Relaxed surfaces of HfNi6Si4 (R-3m)

Miller indices refer to the conventional cell with roughly a = 4.8 Å, c = 18.8 Å. A slab's termination, or an adsorbate's site, needn't be the most stable one. Unless it was free, the lattice is the bulk crystal's, which may come from another functional.

A (0001) slab (2 Hf, 12 Ni and 8 Si atoms, net moment 3 μB), relaxed in r2SCAN:
22
Lattice="4.8874 0 0 -2.4437 4.2326 0 0 0 26.3548" pbc="T T F"
Si 0 0 7.49
Ni -1.217 2.119 8.224
Ni 1.217 2.119 8.224
Ni 0 4.227 8.224
Si 2.444 1.411 10.038
Hf 0 0 10.059
Si 0 2.822 10.068
Ni 2.444 0.014 11.922
Ni 1.234 2.109 11.922
Ni 3.654 2.109 11.922
Si 0 0 12.598
Si 0 2.822 13.757
Ni 1.234 0.712 14.432
Ni 3.654 0.712 14.432
Ni 2.444 2.808 14.432
Si 0 0 16.287
Si 2.444 1.411 16.317
Hf 0 2.822 16.296
Ni 1.217 0.703 18.131
Ni 3.67 0.703 18.131
Ni 2.444 2.827 18.131
Si 0 2.822 18.865

A (01-12) slab (6 Hf, 36 Ni and 24 Si atoms), relaxed in r2SCAN:
66
Lattice="6.8595 0 0 0 9.7748 0 0 0 26.5737" pbc="T T F"
Si 2.722 0.044 8.045
Hf 6.851 9.732 7.994
Ni 1.82 2.243 8.24
Ni 1.77 7.695 8.258
Si 6.421 2.619 8.545
Si 2.288 4.635 8.614
Si 6.343 7.089 8.563
Ni 4.544 1.193 8.746
Ni 4.455 8.478 8.747
Ni 4.287 3.534 8.766
Ni 4.145 6.125 8.803
Si 5.789 4.866 9.741
Ni 0.947 6.003 10.054
Ni 0.741 1.144 10.192
Si 2.789 2.35 10.257
Ni 0.877 3.597 10.267
Si 2.74 7.401 10.274
Ni 0.645 8.46 10.304
Si 5.521 9.703 10.331
Ni 3.159 9.761 10.521
Ni 3.383 4.792 10.673
Hf 5.162 2.479 11.286
Hf 5.089 7.174 11.335
Ni 6.761 4.91 12.009
Ni 0.051 0.045 12.181
Si 0.572 7.269 12.379
Ni 2.62 1.242 12.539
Si 0.587 2.372 12.486
Ni 2.609 6.133 12.487
Ni 2.517 8.587 12.541
Ni 2.42 3.711 12.559
Si 4.566 9.717 12.587
Si 4.529 4.774 12.707
Si 3.967 2.557 13.867
Ni 6.076 3.62 14.015
Ni 5.875 6.089 14.034
Si 3.929 7.389 13.987
Ni 5.978 8.519 14.032
Ni 5.887 1.198 14.087
Si 1.049 4.959 14.087
Si 1.064 0.062 14.195
Ni 1.586 7.286 14.393
Ni 1.734 2.421 14.565
Hf 3.406 0.157 15.239
Hf 3.334 4.852 15.288
Ni 5.112 2.539 15.901
Ni 5.336 7.344 16.053
Si 2.975 7.403 16.243
Ni 0.759 3.735 16.306
Si 5.706 4.981 16.317
Ni 0.991 8.646 16.27
Si 5.756 9.705 16.3
Ni 0.895 6.187 16.382
Ni 0.689 1.328 16.52
Si 2.706 2.465 16.833
Ni 4.35 1.206 17.771
Ni 4.208 3.797 17.808
Ni 3.952 6.138 17.828
Ni 4.04 8.628 17.827
Si 2.152 0.242 18.01
Si 6.207 2.696 17.96
Si 2.075 4.713 18.028
Ni 6.676 5.088 18.334
Ni 6.725 9.411 18.316
Si 5.774 7.287 18.529
Hf 1.644 7.374 18.58

A (10-11) slab (3 Hf, 18 Ni and 12 Si atoms), relaxed in r2SCAN:
33
Lattice="4.8874 0 0 -2.4437 6.4094 0 0 0 26.5773" pbc="T T F"
Ni -1.139 3.123 7.802
Ni 1.139 3.123 7.802
Si 2.444 4.939 7.89
Ni 0 0.725 8.56
Si 2.444 1.447 8.573
Hf 0 5.318 9.134
Si 0 2.814 9.812
Ni 2.444 3.353 9.89
Si 2.444 5.665 10.407
Ni 1.234 1.151 10.772
Ni 3.654 1.151 10.772
Ni -1.225 4.181 11.731
Ni 1.225 4.181 11.731
Si 0 6.063 12.056
Ni 2.444 1.942 12.72
Si 0 2.471 12.66
Hf 0 0 13.289
Si 2.444 3.939 13.917
Ni 0 4.467 13.857
Si 2.444 0.347 14.521
Ni 1.218 2.228 14.846
Ni 3.669 2.228 14.846
Ni -1.21 5.258 15.806
Ni 1.21 5.258 15.806
Si 0 0.744 16.17
Ni 0 3.057 16.688
Si 2.444 3.596 16.765
Hf 2.444 1.091 17.444
Si 0 4.962 18.004
Ni 2.444 5.684 18.017
Si 0 1.471 18.687
Ni 1.304 3.287 18.775
Ni 3.583 3.287 18.775

A (02-21) slab (5 Hf, 30 Ni and 20 Si atoms, net moment 0.5 μB), relaxed in r2SCAN:
55
Lattice="4.8874 0 0 -2.4437 12.5838 0 0 0 24.8075" pbc="T T F"
Si -0.001 12.3 7.583
Si 2.443 3.333 8.048
Ni -0.001 3.732 8.125
Ni -1.156 10.391 8.182
Ni 1.155 10.39 8.184
Hf 2.444 5.904 8.329
Ni 0.002 7.999 8.32
Ni 1.228 1.475 8.415
Ni 3.658 1.474 8.416
Si 2.444 8.503 8.37
Si 2.443 12.143 8.772
Si 0 5.818 9.258
Si -0.001 9.436 10.105
Ni 1.201 3.952 10.186
Ni 3.686 3.951 10.187
Ni 2.445 9.995 10.21
Ni -1.232 7.48 10.428
Ni 1.231 7.481 10.43
Hf -0.001 12.023 10.356
Ni 0 1.436 10.462
Si 2.443 2.015 10.519
Si 2.444 5.634 11.148
Si 2.441 11.952 11.569
Si 0.001 3.01 12.213
Ni 2.443 3.537 12.289
Ni -1.232 10.081 12.268
Ni 1.232 10.078 12.267
Hf 0 5.58 12.404
Ni 1.232 1.079 12.539
Ni 3.655 1.082 12.541
Ni 2.445 7.623 12.519
Si -0.001 8.151 12.595
Si 0.003 11.792 13.238
Si 2.444 5.526 13.659
Si 2.445 9.145 14.289
Ni 0 9.724 14.346
Ni 1.232 3.68 14.38
Ni 3.656 3.679 14.378
Hf 2.445 11.721 14.452
Ni 2.442 1.165 14.598
Ni -1.201 7.208 14.621
Ni 1.202 7.209 14.62
Si 0.001 1.725 14.702
Si 0 5.342 15.549
Si 0 11.601 16.035
Si 2.443 2.657 16.438
Ni -1.228 9.685 16.392
Ni 1.23 9.686 16.391
Ni -0.002 3.161 16.487
Hf 2.444 5.256 16.479
Ni 1.156 0.769 16.625
Ni 3.732 0.77 16.624
Ni 0.001 7.428 16.683
Si 2.445 7.827 16.759
Si 2.444 11.444 17.225

A (11-20) slab (5 Hf, 30 Ni and 20 Si atoms, net moment 5.2 μB), relaxed in r2SCAN:
55
Lattice="6.8595 0 0 3.3772 7.7158 0 0 0 27.2454" pbc="T T F"
Ni 7.517 3.009 7.732
Ni 2.72 4.707 7.732
Si 6.316 1.27 8.495
Si 3.92 6.446 8.495
Si 2.726 2.703 8.746
Si 7.511 5.013 8.746
Hf 5.118 3.858 8.775
Ni 1.652 0.725 8.88
Ni 8.585 6.991 8.88
Ni 4.333 1.314 9.761
Ni 5.904 6.402 9.761
Ni 7.728 2.699 10.099
Ni 2.509 5.016 10.099
Hf 0 0 11.118
Si 2.386 0.994 11.109
Si 7.851 6.722 11.109
Si 5.679 2.54 11.202
Ni 3.411 3.092 11.194
Ni 6.826 4.624 11.194
Si 4.557 5.175 11.202
Ni 4.293 1.112 12.379
Ni 7.696 2.74 12.423
Ni 2.541 4.976 12.423
Ni 5.944 6.603 12.379
Ni 1.678 0.755 13.623
Si 6.292 1.307 13.623
Si 2.81 2.765 13.623
Hf 5.118 3.858 13.623
Si 7.427 4.95 13.623
Si 3.944 6.409 13.623
Ni 8.559 6.961 13.623
Ni 7.696 2.74 14.823
Ni 2.541 4.976 14.823
Ni 4.293 1.112 14.866
Ni 5.944 6.603 14.866
Si 5.679 2.54 16.043
Si 4.557 5.175 16.043
Hf 0 0 16.128
Si 2.386 0.994 16.136
Ni 3.411 3.092 16.052
Ni 6.826 4.624 16.052
Si 7.851 6.722 16.136
Ni 7.728 2.699 17.146
Ni 2.509 5.016 17.146
Ni 4.333 1.314 17.484
Ni 5.904 6.402 17.484
Ni 1.652 0.725 18.365
Ni 8.585 6.991 18.365
Si 2.726 2.703 18.499
Hf 5.118 3.858 18.471
Si 7.511 5.013 18.499
Si 6.316 1.27 18.75
Si 3.92 6.446 18.75
Ni 7.517 3.009 19.513
Ni 2.72 4.707 19.513

A (10-17) slab (5 Hf, 30 Ni and 20 Si atoms), relaxed in r2SCAN:
55
Lattice="4.8874 0 0 -2.4437 11.6888 0 0 0 25.5176" pbc="T T F"
Si 0 3.406 7.612
Ni -1.227 7.299 8.087
Ni 1.227 7.299 8.087
Si 0 9.308 8.074
Ni 0 11.503 8.089
Hf 2.444 4.591 8.175
Si 2.444 11.639 8.251
Ni 1.261 1.849 8.734
Ni 3.626 1.849 8.734
Ni 2.444 9.312 8.706
Si 0 5.59 8.809
Si 2.444 7.048 9.91
Ni 0 3.567 10.029
Ni -1.215 10.853 10.158
Ni 1.215 10.853 10.158
Si 2.444 3.257 10.404
Hf 0 8.178 10.485
Si 0 1.352 10.572
Ni 1.202 5.415 10.926
Ni 3.685 5.415 10.926
Ni 2.444 1.027 11.069
Si 2.444 9.242 11.198
Si 0 10.568 12.111
Ni 2.444 7.101 12.234
Ni 1.207 2.75 12.314
Ni 3.68 2.75 12.314
Si 0 6.803 12.682
Hf 0 0 12.759
Si 2.444 4.886 12.835
Ni -1.236 8.939 13.203
Ni 1.236 8.939 13.203
Ni 0 4.588 13.284
Si 2.444 1.121 13.407
Si 0 2.447 14.32
Ni 0 10.662 14.448
Ni -1.242 6.273 14.592
Ni 1.242 6.273 14.592
Si 2.444 10.336 14.946
Hf 2.444 3.51 15.033
Si 0 8.431 15.114
Ni 1.229 0.836 15.36
Ni 3.659 0.836 15.36
Ni 2.444 8.122 15.488
Si 0 4.641 15.608
Si 2.444 6.099 16.709
Ni 0 2.377 16.811
Ni -1.183 9.839 16.783
Ni 1.183 9.839 16.783
Si 0 0.05 17.266
Hf 0 7.097 17.343
Ni 2.444 0.186 17.429
Si 2.444 2.381 17.444
Ni 1.217 4.39 17.43
Ni 3.671 4.39 17.43
Si 2.444 8.283 17.906

A (11-23) slab (5 Hf, 30 Ni and 20 Si atoms), relaxed in r2SCAN:
55
Lattice="6.8595 0 0 1.7411 8.2842 0 0 0 26.7987" pbc="T T F"
Si 3.969 7.94 7.94
Ni 4.314 0.483 8.409
Ni 1.752 1.891 8.458
Si 6.358 1.567 8.61
Ni 2.864 6.001 8.651
Si 7.551 6.998 8.657
Hf 6.678 4.305 9.009
Ni 5.33 6.626 9.227
Ni 4.443 2.666 9.338
Si 2.426 3.849 9.603
Ni 2.477 8.148 9.685
Si 2.761 0.921 10.216
Ni 4.347 4.852 10.473
Ni 0.791 2.051 10.711
Ni 1.66 6.151 10.682
Hf 5.126 0.353 11.048
Si 5.613 3.066 11.232
Si 6.296 5.942 11.207
Ni 4.251 7.063 11.457
Ni 3.304 2.895 11.563
Ni 7.655 4.155 11.785
Si 2.311 8.219 12.089
Si 2.775 5.159 12.44
Ni 2.601 0.891 12.736
Ni 6.862 2.221 12.997
Ni 7.723 6.327 12.991
Si 4.571 1.97 13.412
Hf 5.118 4.691 13.399
Si 5.666 7.412 13.386
Ni 2.514 3.055 13.808
Ni 3.375 7.161 13.801
Ni 5.894 0.207 14.063
Si 7.462 4.223 14.359
Si 1.067 1.163 14.709
Ni 2.581 5.227 15.013
Ni 6.933 6.487 15.235
Ni 5.986 2.319 15.342
Si 3.941 3.44 15.592
Si 4.624 6.316 15.566
Hf 3.369 0.745 15.751
Ni 1.717 3.231 16.116
Ni 2.587 7.331 16.088
Ni 5.889 4.53 16.326
Si 5.734 0.177 16.582
Ni 0.9 1.235 17.114
Si 7.81 5.533 17.195
Ni 5.794 6.716 17.461
Ni 4.906 2.756 17.572
Hf 3.559 5.077 17.789
Si 2.685 2.384 18.142
Ni 7.373 3.381 18.148
Si 3.878 7.815 18.189
Ni 1.626 7.491 18.341
Ni 4.181 0.615 18.39
Si 6.268 1.442 18.858

A (11-26) slab (6 Hf, 36 Ni and 24 Si atoms), relaxed in r2SCAN:
66
Lattice="8.4226 0 0 -2.836 7.976 0 0 0 26.9326" pbc="T T F"
Ni 5.626 5.033 7.963
Si -0.792 4.113 8.373
Si -1.867 7.003 8.437
Si 1.648 6.729 8.49
Ni 4.204 6.837 8.584
Hf -0.312 1.419 8.734
Ni 5.788 2.781 8.698
Si 3.616 4.004 8.802
Ni 2.772 0.378 8.894
Ni 1.438 4.382 8.976
Ni 5.546 0.498 9.543
Ni -0.202 5.966 9.77
Si 1.802 2.227 10.115
Ni 4.115 2.2 10.358
Hf 5.513 4.965 10.44
Ni 2.71 6.177 10.433
Ni -0.16 3.729 10.712
Si 4.528 7.596 10.672
Si 6.442 2.293 10.76
Ni -1.568 7.722 10.767
Si 0.759 7.758 10.909
Ni 2.781 3.984 11.324
Ni -0.09 1.45 11.78
Si -1.005 5.642 12.077
Ni 2.668 1.719 12.282
Ni 1.308 5.657 12.318
Si 4.582 3.08 12.485
Si 3.691 5.804 12.502
Hf 5.469 0.425 12.551
Ni 5.559 7.187 12.728
Ni 6.928 3.234 12.784
Si 0.809 3.306 12.783
Ni -0.142 7.464 13.228
Ni 5.471 4.913 13.705
Si 7.357 1.095 14.15
Ni 1.238 1.167 14.149
Ni -0.229 5.19 14.205
Si 3.584 1.32 14.448
Hf 2.697 3.976 14.381
Si 1.639 6.573 14.431
Ni 4.022 6.72 14.614
Ni 5.498 2.682 14.65
Si -2.088 6.735 14.856
Ni -0.166 2.951 15.153
Ni 5.385 0.416 15.609
Si 4.571 4.619 16.024
Ni -0.097 0.672 16.221
Si 1.724 2.108 16.173
Ni -1.525 4.655 16.166
Si 0.802 4.781 16.26
Ni 2.62 6.2 16.5
Hf -0.184 7.412 16.493
Ni 4.051 2.201 16.575
Si 6.364 2.174 16.818
Ni 5.532 6.411 17.163
Ni 2.62 3.902 17.39
Ni 6.728 0.019 17.956
Ni 5.394 4.023 18.039
Si 4.55 0.397 18.13
Ni 2.378 1.62 18.234
Hf 0.055 2.982 18.199
Ni 1.126 5.54 18.349
Si 3.682 5.648 18.443
Si -1.226 5.374 18.495
Si 0.536 0.288 18.56
Ni -0.296 7.344 18.97

A (10-14) slab (4 Hf, 24 Ni and 16 Si atoms, net moment 1.3 μB), relaxed in r2SCAN:
44
Lattice="4.8874 0 0 0 8.4226 0 0 0 27.2908" pbc="T T F"
Ni 0 1.118 7.838
Si 0 3.703 7.789
Si 0 7.278 7.904
Ni 1.262 5.493 8.626
Ni 3.626 5.493 8.626
Hf 2.444 0.031 8.746
Ni 1.238 2.627 9.346
Ni 3.649 2.627 9.346
Si 0 0.803 10.011
Si 0 4.61 10.319
Ni 0 6.917 10.287
Si 2.444 6.471 10.568
Ni 2.444 4.14 10.771
Si 2.444 1.771 11.115
Ni 1.212 8.348 11.783
Ni 3.675 8.348 11.783
Hf 0 2.746 12.073
Ni 1.209 5.564 12.36
Ni 3.678 5.564 12.36
Si 2.444 3.716 13.099
Ni 2.444 1.373 13.381
Si 2.444 7.478 13.514
Si 0 0.859 13.777
Ni 0 6.964 13.91
Si 0 4.621 14.191
Ni 1.234 2.773 14.931
Ni 3.653 2.773 14.931
Hf 2.444 5.591 15.218
Ni 1.231 8.412 15.507
Ni 3.656 8.412 15.507
Si 0 6.566 16.176
Ni 0 4.197 16.52
Si 0 1.866 16.723
Ni 2.444 1.42 17.004
Si 2.444 3.727 16.972
Si 2.444 7.534 17.279
Ni 1.205 5.71 17.945
Ni 3.682 5.71 17.945
Hf 0 8.306 18.545
Ni 1.182 2.844 18.665
Ni 3.705 2.844 18.665
Si 2.444 1.059 19.387
Si 2.444 4.634 19.502
Ni 2.444 7.219 19.453

A (01-15) slab (4 Hf, 24 Ni and 16 Si atoms, net moment 1.8 μB), relaxed in r2SCAN:
44
Lattice="4.8874 0 0 2.4437 9.4263 0 0 0 27.2408" pbc="T T F"
Si 2.444 1.221 7.728
Ni 4.887 2.158 8.116
Si 4.887 4.354 8.618
Hf 2.444 3.292 9.32
Ni 1.201 0.362 9.408
Ni 3.686 0.362 9.408
Si 2.444 7.832 9.639
Ni 3.66 5.951 9.738
Ni 6.114 5.951 9.738
Si 4.887 2.117 10.349
Ni 4.887 8.01 10.723
Ni 4.887 4.392 11.003
Si 2.444 0.921 11.214
Si 2.444 4.741 11.417
Hf 2.444 9.171 12.086
Ni 1.245 2.684 12.199
Ni 3.642 2.684 12.199
Ni 3.695 6.468 12.295
Ni 6.08 6.468 12.295
Si 4.887 8.25 13.102
Si 4.887 4.384 13.27
Ni 2.444 1.068 13.528
Ni 2.444 4.884 13.713
Si 4.887 1.569 13.971
Si 2.444 7.129 14.139
Ni 3.636 8.911 14.945
Ni 6.139 8.911 14.945
Ni 1.245 3.269 15.042
Ni 3.642 3.269 15.042
Hf 4.887 6.209 15.155
Si 2.444 1.211 15.824
Si 2.444 5.031 16.027
Ni 4.887 1.561 16.238
Ni 2.444 7.37 16.518
Si 4.887 3.836 16.892
Ni 1.227 0.002 17.503
Ni 3.66 0.002 17.503
Si 4.887 7.547 17.602
Ni 3.686 5.591 17.833
Ni 6.089 5.591 17.833
Hf 2.444 2.661 17.921
Si 4.887 1.599 18.622
Ni 4.887 3.795 19.125
Si 2.444 4.732 19.513

A (20-25) slab (6 Hf, 36 Ni and 24 Si atoms, net moment 0.5 μB), relaxed in r2SCAN:
66
Lattice="4.8874 0 0 -2.4437 14.3571 0 0 0 26.646" pbc="T T F"
Si 0 5.508 7.556
Ni 0 7.682 8.015
Ni 1.307 3.778 8.059
Ni 3.58 3.778 8.059
Si 0 10.046 8.443
Hf 2.444 6.402 8.688
Si 0 2.25 9.147
Si 0 13.498 9.311
Ni 2.444 1.515 9.369
Ni -1.263 11.573 9.657
Ni 1.263 11.573 9.657
Ni -1.241 8.748 9.84
Ni 1.241 8.748 9.84
Ni 0 4.421 10.013
Si 0 6.812 10.031
Si 2.444 3.975 10.058
Hf 2.444 14.264 10.329
Si 0 10.422 11.176
Ni 1.21 2.518 11.358
Ni 3.677 2.518 11.358
Si 2.444 7.57 11.439
Ni 2.444 9.885 11.536
Ni 0 12.655 11.546
Si 2.444 0.602 11.574
Ni 1.22 5.677 11.596
Ni 3.667 5.677 11.596
Si 2.444 12.141 11.807
Hf 0 8.27 12.552
Si 0 1.328 12.943
Si 2.444 4.278 12.919
Ni 0 3.748 13.073
Ni -1.209 13.744 13.267
Ni 1.209 13.744 13.267
Ni -1.209 10.912 13.379
Ni 1.209 10.912 13.379
Ni 2.444 6.55 13.573
Si 0 6.02 13.727
Si 2.444 8.971 13.703
Hf 2.444 2.028 14.094
Si 2.444 12.514 14.839
Ni 1.223 4.621 15.05
Ni 3.664 4.621 15.05
Ni 0 0.413 15.11
Si 0 9.696 15.072
Ni 0 12 15.1
Si 0 2.728 15.207
Ni -1.234 7.78 15.288
Ni 1.234 7.78 15.288
Si 0 14.233 15.47
Hf 2.444 10.392 16.317
Si 2.444 3.486 16.615
Ni 2.444 5.877 16.633
Si 0 6.323 16.588
Ni 1.203 1.551 16.806
Ni 3.685 1.551 16.806
Ni -1.263 13.083 16.989
Ni 1.263 13.083 16.989
Ni 0 8.783 17.277
Si 0 11.157 17.335
Si 2.444 8.048 17.499
Hf 0 3.896 17.958
Si 2.444 0.252 18.203
Ni 2.444 2.616 18.631
Ni 1.136 6.52 18.587
Ni 3.751 6.52 18.587
Si 2.444 4.79 19.09
